Relaxed structures from a DFT study of interstitial O in amorphous In-Ga-Zn oxide (In:Ga:Zn = 10:1:1)

They can include metastable forms and reference structures, such as a clean host or a free molecule. Learned potentials proposed many of the starting structures, and made any amorphous part.

A periodic cell (Ga6In60O106Zn6, charge -1, net moment 1 μB), relaxed in HSE06:
178
Lattice="13.4252 0 0 0 13.4252 0 0 0 13.4252" pbc="T T T"
O 5.683 0.381 0.114
O 6.342 10.769 0.054
O 11.485 12.468 0.069
O 2.095 0.675 0.211
In 10.395 3.269 0.159
In 0.578 2.22 0.548
O 12.398 3.626 0.526
O 5.427 8.059 0.628
In 9.02 5.977 0.677
O 0.7 6.109 0.66
O 10.03 1.348 0.83
O 2.552 9.188 0.788
O 10.752 7.066 0.871
In 2.494 7.113 1.018
In 6.056 2.302 1.131
In 3.819 13.302 1.2
In 3.252 3.616 1.295
In 7.102 12.744 1.317
In 12.292 10.693 1.516
O 0.868 11.291 1.488
In 5.778 5.931 1.644
O 10.392 9.789 1.606
O 3.771 5.573 1.67
O 9.448 4.216 1.769
In 11.357 0.322 1.93
In 5.626 9.852 1.898
O 4.113 1.858 1.983
In 13.023 4.948 1.959
O 1.308 3.559 2.161
O 13.322 1.137 2.288
O 7.241 1.216 2.414
O 5.391 12.001 2.355
O 8.758 12.377 2.521
O 6.171 4.033 2.56
O 8.031 6.324 2.579
In 11.045 7.892 2.735
In 2.259 10.079 2.651
O 12.746 9.041 2.809
O 7.441 9.547 2.809
O 2.796 12.246 2.898
O 5.699 7.482 3.024
O 12.132 12.187 2.981
O 2.269 7.483 3.11
In 0.817 12.863 3.212
In 9.236 10.513 3.265
In 8.124 4.303 3.353
O 12.448 6.35 3.421
O 4.196 9.751 3.441
Ga 7.59 7.854 3.547
O 12.274 3.655 3.742
In 8.548 0.647 3.823
O 10.609 0.917 3.943
In 0.673 2.604 3.91
O 9.516 8.412 4.024
In 0.478 7.91 4.063
In 3.991 7.699 4.233
Zn 5.152 4.034 4.26
In 4.331 11.918 4.337
O 1.748 0.997 4.522
O 1.587 9.597 4.574
Zn 10.906 2.708 4.753
O 8.9 2.954 4.833
O 10.183 11.308 4.926
O 4.309 5.718 5.118
O 4.836 0.415 5.175
O 3.825 3.049 5.152
O 1.154 4.225 5.151
O 6.863 4.612 5.185
In 12.739 5.154 5.249
O 0.096 12.291 5.175
In 11.534 12.839 5.175
O 7.28 7.571 5.353
Ga 3.304 1.342 5.522
O 8.053 13.329 5.653
O 0.131 6.98 5.895
O 12.509 1.336 6.021
O 7.971 10.019 5.986
O 5.344 11.185 5.954
O 2.672 12.095 6.017
In 9.159 8.391 6.238
In 1.041 10.665 6.238
Ga 7.891 3.57 6.335
In 2.863 4.501 6.258
O 4.444 8.11 6.282
O 11.335 4.119 6.416
In 5.988 6.273 6.364
O 10.697 7.064 6.351
In 6.335 0.333 6.632
In 6.135 9.379 6.592
In 8.996 11.628 6.626
In 0.817 0.178 6.726
O 12.726 9.562 6.786
Ga 12.303 7.84 6.982
O 2.403 1.373 7.188
O 6.873 2.327 7.269
O 10.813 12.439 7.398
O 8.557 4.831 7.489
In 12.256 2.647 7.647
In 3.916 11.472 7.577
O 2.487 5.996 7.664
In 2.86 8.01 7.797
In 10.485 5.556 7.852
O 6.937 7.735 7.944
O 2.297 9.934 7.856
O 0.302 11.943 7.907
O 0.445 3.95 7.978
O 10.058 9.583 7.968
Zn 11.842 10.812 8.024
O 3.692 3.518 8.183
O 5.767 5.209 8.161
O 5.255 13.055 8.188
O 8.085 12.406 8.347
O 12.273 6.765 8.48
O 5.465 10.179 8.468
O 10.683 1.817 8.844
O 0.124 1.459 8.946
In 1.903 2.635 8.918
In 5.792 3.143 8.91
In 0.614 5.729 9.017
In 7.551 5.958 9.148
In 9.769 13.356 9.051
In 3.831 5.383 9.317
Zn 6.651 11.554 9.292
O 4.116 7.493 9.426
O 9.448 6.816 9.456
O 1.385 7.659 9.528
O 3.051 12.021 9.475
O 10.871 4.369 9.566
In 1.226 11.114 9.607
In 5.981 8.597 9.753
In 9.597 8.956 9.876
O 12.639 10.284 9.889
In 4.287 0.121 9.969
O 7.593 3.989 10.123
In 9.4 2.96 10.229
O 2.003 4.565 10.241
O 7.662 9.874 10.308
O 5.614 1.635 10.357
In 12.216 1.427 10.505
O 8.653 0.929 10.601
O 2.734 1.417 10.721
O 4.856 4.203 10.66
In 13.184 8.359 10.688
O 11.15 13.019 10.665
O 6.606 6.894 10.806
In 10.953 5.915 10.95
O 5.772 12.269 10.985
O 13.098 6.093 11.069
In 3.052 8.227 11.093
O 11.146 7.988 11.171
O 1.531 9.607 11.269
O 4.774 9.393 11.428
O 0.812 12.188 11.544
O 10.072 10.39 11.576
O 10.707 2.256 11.729
Zn 3.598 3.069 11.71
In 12.03 11.389 11.684
In 6.884 0.718 11.769
Ga 1.576 0.438 11.893
O 0.09 1.508 12.047
In 6.494 4.207 11.993
In 1.233 5.278 12.198
Ga 4.982 11.062 12.203
In 8.088 10.536 12.286
O 9.802 4.967 12.393
O 2.788 6.694 12.369
In 9.985 0.257 12.453
Zn 6.827 7.578 12.577
O 7.438 2.53 12.834
O 8.211 12.627 12.807
O 2.065 3.513 12.934
O 8.472 8.518 12.933
O 12.584 9.783 12.965
In 1.656 10.739 13.035
O 3.519 11.762 13.039
In 10.589 8.813 13.081
O 4.868 3.523 13.255
O 7.02 5.72 13.395

A periodic cell (Ga6In60O106Zn6, charge -1, net moment 1 μB), relaxed in HSE06:
178
Lattice="13.4252 0 0 0 13.4252 0 0 0 13.4252" pbc="T T T"
O 5.684 0.371 0.114
O 6.338 10.765 0.059
O 11.487 12.478 0.076
O 2.101 0.68 0.208
In 10.395 3.271 0.161
In 0.582 2.227 0.539
O 12.4 3.631 0.521
O 0.715 6.116 0.642
O 5.413 8.053 0.605
In 9.014 5.987 0.666
O 10.03 1.352 0.838
O 2.568 9.193 0.795
O 10.755 7.059 0.89
In 2.511 7.116 1.004
In 6.059 2.288 1.132
In 3.817 13.297 1.195
In 3.259 3.614 1.279
In 7.098 12.726 1.323
In 12.284 10.691 1.541
O 0.867 11.279 1.503
In 5.789 5.936 1.636
O 10.383 9.789 1.619
O 3.78 5.57 1.654
O 9.445 4.225 1.763
In 11.367 0.331 1.932
In 13.029 4.962 1.94
In 5.609 9.83 1.897
O 4.113 1.857 1.983
O 1.313 3.567 2.146
O 13.334 1.142 2.285
O 5.375 11.994 2.349
O 7.243 1.202 2.42
O 6.167 4.025 2.546
O 8.745 12.346 2.531
O 7.991 6.314 2.562
In 2.254 10.073 2.664
In 11.018 7.886 2.765
O 12.719 9.041 2.838
O 7.427 9.551 2.802
O 2.79 12.25 2.899
O 5.682 7.508 2.988
O 12.139 12.199 2.986
O 2.26 7.489 3.099
In 0.815 12.863 3.218
In 8.118 4.293 3.342
In 9.225 10.486 3.308
O 12.447 6.341 3.412
Ga 7.606 7.861 3.542
O 4.19 9.754 3.458
O 12.277 3.645 3.736
In 8.552 0.611 3.823
O 10.608 0.921 3.942
In 0.683 2.607 3.892
O 9.477 8.38 4.034
In 0.469 7.903 4.062
Zn 5.142 4.012 4.236
In 3.987 7.694 4.219
In 4.328 11.938 4.324
O 1.748 1.002 4.531
O 1.586 9.581 4.592
Zn 10.897 2.715 4.738
O 8.903 2.967 4.832
O 10.185 11.336 4.928
O 1.161 4.237 5.125
O 4.29 5.71 5.083
O 4.842 0.424 5.18
O 3.822 3.049 5.153
O 6.851 4.597 5.177
In 12.739 5.143 5.237
O 0.096 12.283 5.178
In 11.538 12.853 5.189
O 7.188 7.583 5.327
Ga 3.308 1.343 5.529
O 8.063 13.319 5.662
O 0.073 6.985 5.889
O 5.332 11.212 5.946
O 12.515 1.32 6.033
O 7.972 10.006 5.963
O 2.661 12.107 6.025
In 2.855 4.502 6.249
In 1.029 10.66 6.246
Ga 7.894 3.57 6.332
In 5.962 6.245 6.326
O 4.452 8.089 6.286
O 11.341 4.112 6.416
O 10.619 7.085 6.399
In 8.984 8.304 6.466
In 6.109 9.4 6.53
In 6.347 0.327 6.637
In 9.01 11.596 6.638
In 0.834 0.17 6.722
O 12.713 9.566 6.814
Ga 12.244 7.853 6.975
O 2.412 1.376 7.197
O 6.874 2.333 7.272
O 10.815 12.431 7.414
O 8.565 4.832 7.484
In 12.264 2.64 7.647
O 2.491 6.004 7.649
In 3.911 11.482 7.578
In 2.861 8.018 7.793
In 10.503 5.536 7.86
O 7.135 7.785 7.906
O 2.304 9.94 7.853
O 0.308 11.947 7.918
O 0.46 3.953 7.951
O 10.026 9.599 8.02
Zn 11.839 10.817 8.049
O 3.709 3.533 8.175
O 5.78 5.258 8.153
O 5.258 13.054 8.191
O 8.081 12.41 8.337
O 5.486 10.168 8.436
O 12.275 6.768 8.474
O 10.685 1.811 8.844
In 1.912 2.645 8.915
In 5.797 3.154 8.908
O 0.13 1.475 8.957
In 0.618 5.734 8.995
In 7.579 5.96 9.143
In 9.766 13.351 9.053
In 3.837 5.398 9.309
Zn 6.655 11.558 9.29
O 4.145 7.508 9.403
O 9.475 6.809 9.484
O 1.405 7.657 9.522
O 3.06 12.016 9.482
O 10.885 4.356 9.573
In 1.229 11.12 9.616
In 6.016 8.619 9.733
In 9.604 8.955 9.927
O 12.642 10.284 9.903
In 4.291 0.126 9.97
O 7.598 3.989 10.116
In 9.405 2.953 10.229
O 2.012 4.571 10.221
O 7.669 9.896 10.328
O 5.613 1.646 10.363
In 12.213 1.422 10.508
O 8.651 0.926 10.6
O 2.736 1.418 10.717
O 4.867 4.218 10.65
In 13.197 8.354 10.68
O 11.148 13.013 10.672
O 6.623 6.921 10.773
In 10.966 5.913 10.956
O 5.773 12.273 10.983
O 13.112 6.092 11.053
In 3.073 8.236 11.077
O 11.168 7.987 11.196
O 1.538 9.602 11.271
O 4.791 9.401 11.41
O 0.815 12.187 11.549
O 10.08 10.384 11.612
O 10.705 2.251 11.734
Zn 3.612 3.061 11.698
In 12.035 11.391 11.701
In 6.886 0.71 11.77
Ga 1.579 0.438 11.892
O 0.091 1.504 12.047
In 6.5 4.187 11.991
In 1.251 5.284 12.182
Ga 4.983 11.065 12.202
In 8.093 10.527 12.314
O 9.806 4.967 12.392
O 2.805 6.701 12.351
In 9.984 0.256 12.461
Zn 6.819 7.576 12.563
O 7.448 2.519 12.836
O 8.211 12.624 12.813
O 2.072 3.515 12.918
O 8.481 8.491 12.925
O 12.6 9.795 12.989
In 1.648 10.73 13.045
O 3.514 11.759 13.032
In 10.604 8.808 13.106
O 4.873 3.501 13.242
O 7.017 5.718 13.372

A periodic cell (Ga6In60O106Zn6, charge -2), relaxed in r2SCAN:
178
Lattice="13.4252 0 0 0 13.4252 0 0 0 13.4252" pbc="T T T"
O 6.346 10.762 0.034
O 5.685 0.388 0.119
O 11.483 12.463 0.078
O 2.059 0.647 0.249
In 10.361 3.299 0.152
O 12.391 3.66 0.484
In 0.559 2.225 0.566
In 8.995 6.052 0.63
O 5.445 7.967 0.644
O 0.725 6.136 0.669
O 2.581 9.21 0.739
O 9.996 1.367 0.83
O 10.811 7.04 0.853
In 2.571 7.12 0.974
In 6.059 2.333 1.141
In 3.83 13.296 1.209
In 3.253 3.621 1.332
In 7.109 12.724 1.324
In 12.264 10.701 1.51
O 0.857 11.28 1.501
O 10.361 9.782 1.593
O 3.766 5.571 1.732
In 5.768 6.109 1.679
O 9.445 4.268 1.758
In 5.617 9.714 1.817
In 11.304 0.318 1.944
In 13.018 4.967 1.949
O 4.113 1.848 2.013
O 1.285 3.55 2.188
O 13.284 1.137 2.302
O 5.401 11.95 2.322
O 7.215 1.204 2.417
O 6.138 4.093 2.53
O 8.805 12.4 2.525
O 8.08 6.401 2.578
In 2.268 10.035 2.647
In 11.031 7.895 2.728
O 12.738 9.073 2.831
O 7.406 9.524 2.855
O 2.812 12.209 2.892
O 12.107 12.188 2.987
O 2.258 7.545 3.051
In 0.824 12.845 3.175
In 8.083 4.372 3.323
In 9.207 10.513 3.296
O 12.448 6.371 3.436
O 5.733 7.315 3.39
O 4.218 9.725 3.429
Ga 7.569 7.847 3.646
O 12.231 3.682 3.71
In 8.54 0.699 3.834
In 0.607 2.562 3.935
O 10.612 0.956 3.963
In 0.472 7.906 4.062
O 9.548 8.447 4.052
Zn 5.091 4.117 4.203
In 3.927 7.71 4.292
In 4.39 11.872 4.294
O 1.774 0.969 4.485
O 1.668 9.531 4.628
Zn 10.836 2.782 4.7
O 8.847 2.956 4.792
O 10.227 11.29 4.94
O 4.867 0.396 5.122
O 3.827 3.055 5.11
O 0.12 12.239 5.141
O 1.117 4.189 5.159
O 6.817 4.621 5.168
O 4.209 5.707 5.186
In 11.561 12.85 5.167
In 12.719 5.164 5.25
Ga 3.343 1.34 5.457
O 7.44 7.495 5.471
O 8.086 13.326 5.656
O 0.201 6.962 5.919
O 7.99 10.023 5.92
O 12.605 1.322 5.957
O 5.388 11.21 5.968
O 2.676 12.094 6.027
In 9.241 8.406 6.241
In 1.05 10.637 6.241
Ga 7.847 3.572 6.311
In 2.825 4.445 6.291
In 5.96 6.286 6.333
O 10.773 7.025 6.313
O 4.472 8.124 6.328
O 11.308 4.072 6.385
In 6.342 0.292 6.62
In 6.181 9.388 6.63
In 9.021 11.613 6.627
In 0.903 0.141 6.672
O 12.721 9.547 6.791
Ga 12.354 7.812 6.996
O 2.446 1.401 7.145
O 6.864 2.309 7.254
O 10.836 12.454 7.4
O 8.546 4.807 7.479
In 12.282 2.605 7.599
In 3.928 11.477 7.587
O 2.466 5.976 7.695
In 10.478 5.531 7.827
In 2.848 7.998 7.803
O 10.051 9.612 7.949
O 2.302 9.937 7.881
O 0.296 11.939 7.89
O 0.454 3.933 7.953
O 6.932 7.78 8.004
Zn 11.861 10.832 8.019
O 5.758 5.22 8.149
O 3.697 3.51 8.195
O 5.245 13.081 8.197
O 8.07 12.409 8.331
O 12.269 6.749 8.499
O 5.471 10.211 8.484
O 10.692 1.818 8.82
O 0.143 1.424 8.93
In 1.912 2.612 8.928
In 5.798 3.143 8.905
In 0.614 5.709 9.028
In 9.765 13.36 9.043
In 7.535 5.973 9.142
In 3.829 5.388 9.336
Zn 6.661 11.566 9.313
O 9.456 6.814 9.413
O 4.116 7.497 9.434
O 10.895 4.355 9.549
O 1.378 7.66 9.53
O 3.037 12.047 9.478
In 1.223 11.111 9.601
In 5.976 8.607 9.779
In 9.584 8.954 9.866
O 12.622 10.285 9.872
In 4.287 0.134 9.99
O 7.58 3.993 10.109
In 9.395 2.974 10.219
O 1.985 4.527 10.255
O 7.667 9.897 10.304
O 5.613 1.654 10.379
In 12.221 1.45 10.489
O 8.649 0.934 10.589
O 2.727 1.423 10.747
O 4.851 4.204 10.668
In 13.185 8.362 10.709
O 11.153 13.028 10.66
O 6.606 6.888 10.833
In 10.95 5.916 10.93
O 5.789 12.287 10.987
O 13.094 6.095 11.081
O 11.135 7.994 11.149
In 3.053 8.236 11.105
O 1.522 9.62 11.262
O 4.739 9.458 11.364
O 0.791 12.196 11.544
O 10.075 10.395 11.578
O 10.707 2.267 11.724
Zn 3.6 3.064 11.724
In 12.032 11.396 11.676
In 6.889 0.727 11.784
Ga 1.57 0.439 11.914
In 6.495 4.236 12.006
O 0.083 1.516 12.05
In 1.214 5.251 12.218
Ga 4.98 11.082 12.195
O 2.805 6.65 12.33
In 8.093 10.503 12.304
In 9.984 0.269 12.446
O 9.765 4.975 12.351
Zn 6.688 7.595 12.625
O 7.47 2.544 12.838
O 8.219 12.62 12.813
O 8.477 8.437 12.908
O 2.064 3.493 12.957
O 12.601 9.771 12.951
In 1.65 10.759 13.032
O 3.509 11.809 12.999
In 10.594 8.798 13.073
O 4.848 3.496 13.245
O 7.016 5.701 13.413

A periodic cell (Ga6In60O106Zn6, charge -2), relaxed in HSE06:
178
Lattice="13.4252 0 0 0 13.4252 0 0 0 13.4252" pbc="T T T"
O 6.347 10.77 0.011
O 5.674 0.386 0.1
O 11.481 12.493 0.061
O 2.088 0.664 0.215
In 10.392 3.285 0.164
O 12.401 3.625 0.533
In 0.59 2.226 0.551
In 9.018 6.002 0.67
O 0.709 6.113 0.661
O 5.503 7.971 0.654
O 10.021 1.361 0.834
O 2.51 9.18 0.764
O 10.77 7.071 0.878
In 2.523 7.109 1
In 6.057 2.327 1.132
In 3.824 13.298 1.188
In 3.268 3.628 1.301
In 7.086 12.727 1.288
In 12.281 10.688 1.54
O 0.866 11.287 1.511
O 10.374 9.791 1.61
O 3.77 5.577 1.686
In 5.763 6.104 1.659
O 9.438 4.226 1.763
In 5.652 9.715 1.798
In 11.369 0.339 1.913
O 4.113 1.853 1.979
In 13.035 4.954 1.959
O 1.313 3.558 2.172
O 13.33 1.132 2.283
O 5.399 11.944 2.303
O 7.215 1.198 2.396
O 6.149 4.094 2.529
O 8.734 12.363 2.502
O 8.145 6.39 2.622
In 2.285 10.057 2.641
In 11.02 7.885 2.753
O 12.717 9.05 2.845
O 7.4 9.507 2.885
O 2.823 12.22 2.9
O 12.118 12.204 2.972
O 2.261 7.479 3.099
In 0.832 12.842 3.197
In 8.086 4.368 3.331
In 9.203 10.504 3.266
O 12.45 6.35 3.429
O 5.756 7.253 3.394
O 4.225 9.685 3.368
O 12.274 3.66 3.731
Ga 7.572 7.828 3.663
In 8.553 0.652 3.779
O 10.605 0.952 3.934
In 0.661 2.584 3.91
In 0.478 7.909 4.058
O 9.557 8.475 4.079
Zn 5.113 4.107 4.224
In 3.957 7.685 4.274
In 4.423 11.867 4.251
O 1.761 0.976 4.475
O 1.631 9.572 4.582
Zn 10.849 2.775 4.695
O 8.874 3.002 4.804
O 10.15 11.382 4.9
O 4.833 0.364 5.146
O 3.85 3.026 5.134
O 0.099 12.248 5.144
O 1.143 4.179 5.178
O 6.836 4.641 5.179
O 4.232 5.686 5.197
In 11.555 12.861 5.158
In 12.748 5.148 5.253
Ga 3.312 1.321 5.472
O 7.417 7.55 5.497
O 8.009 13.379 5.616
O 0.165 6.966 5.896
O 5.274 11.087 5.916
O 12.565 1.285 6.011
O 7.991 10.049 6.049
O 2.613 12.128 6.075
In 1.039 10.638 6.234
Ga 7.878 3.609 6.316
In 2.857 4.438 6.291
In 5.968 6.284 6.347
O 10.738 7.038 6.343
O 4.463 8.088 6.315
In 9.245 8.444 6.268
O 11.34 4.092 6.405
In 6.313 0.407 6.622
In 6.168 9.356 6.634
In 8.963 11.719 6.585
In 0.877 0.121 6.704
O 12.721 9.544 6.766
Ga 12.331 7.817 6.987
O 2.398 1.413 7.142
O 6.87 2.362 7.26
O 10.796 12.438 7.396
O 8.558 4.83 7.499
In 12.278 2.604 7.615
In 3.912 11.459 7.557
O 2.472 5.971 7.688
In 10.486 5.544 7.846
In 2.864 7.986 7.806
O 2.295 9.912 7.855
O 0.273 11.921 7.903
O 0.439 3.93 7.984
O 6.898 7.758 8.02
O 10.116 9.539 7.997
Zn 11.835 10.804 8.014
O 5.238 13.064 8.145
O 3.697 3.506 8.201
O 5.766 5.219 8.159
O 8.072 12.457 8.334
O 12.286 6.757 8.492
O 5.467 10.206 8.471
O 10.695 1.82 8.837
In 1.903 2.619 8.92
In 5.809 3.17 8.921
O 0.134 1.443 8.958
In 0.62 5.708 9.024
In 9.776 13.362 9.054
In 7.538 5.984 9.161
In 3.83 5.382 9.329
Zn 6.662 11.564 9.282
O 4.107 7.485 9.445
O 3.03 12.044 9.446
O 9.455 6.814 9.457
O 1.383 7.649 9.528
O 10.871 4.37 9.564
In 1.22 11.11 9.6
In 5.967 8.614 9.781
In 4.288 0.127 9.938
In 9.592 8.943 9.895
O 12.634 10.284 9.89
O 7.595 4.004 10.131
In 9.401 2.971 10.225
O 5.621 1.634 10.325
O 2.002 4.54 10.251
O 7.669 9.902 10.29
In 12.217 1.441 10.507
O 8.656 0.944 10.596
O 2.739 1.412 10.724
O 4.864 4.211 10.667
In 13.18 8.35 10.656
O 11.152 13.029 10.666
O 6.613 6.911 10.835
In 10.954 5.917 10.948
O 5.767 12.294 10.966
O 13.098 6.076 11.066
In 3.044 8.236 11.105
O 11.161 7.988 11.18
O 4.718 9.466 11.347
O 1.508 9.606 11.265
O 0.806 12.19 11.543
O 10.083 10.396 11.569
O 10.707 2.266 11.731
Zn 3.598 3.067 11.708
In 12.028 11.396 11.685
In 6.877 0.734 11.759
Ga 1.576 0.437 11.892
O 0.095 1.514 12.048
In 6.496 4.238 12.015
In 1.226 5.269 12.203
Ga 4.971 11.085 12.182
O 2.779 6.682 12.35
In 8.096 10.53 12.272
O 9.818 4.975 12.394
In 9.978 0.272 12.451
Zn 6.747 7.6 12.631
O 7.434 2.533 12.827
O 8.21 12.633 12.788
O 2.065 3.512 12.944
O 8.489 8.507 12.886
O 12.58 9.811 12.992
In 1.633 10.74 13.035
O 3.503 11.766 13.029
In 10.591 8.816 13.088
O 4.854 3.498 13.236
O 7.046 5.695 13.423
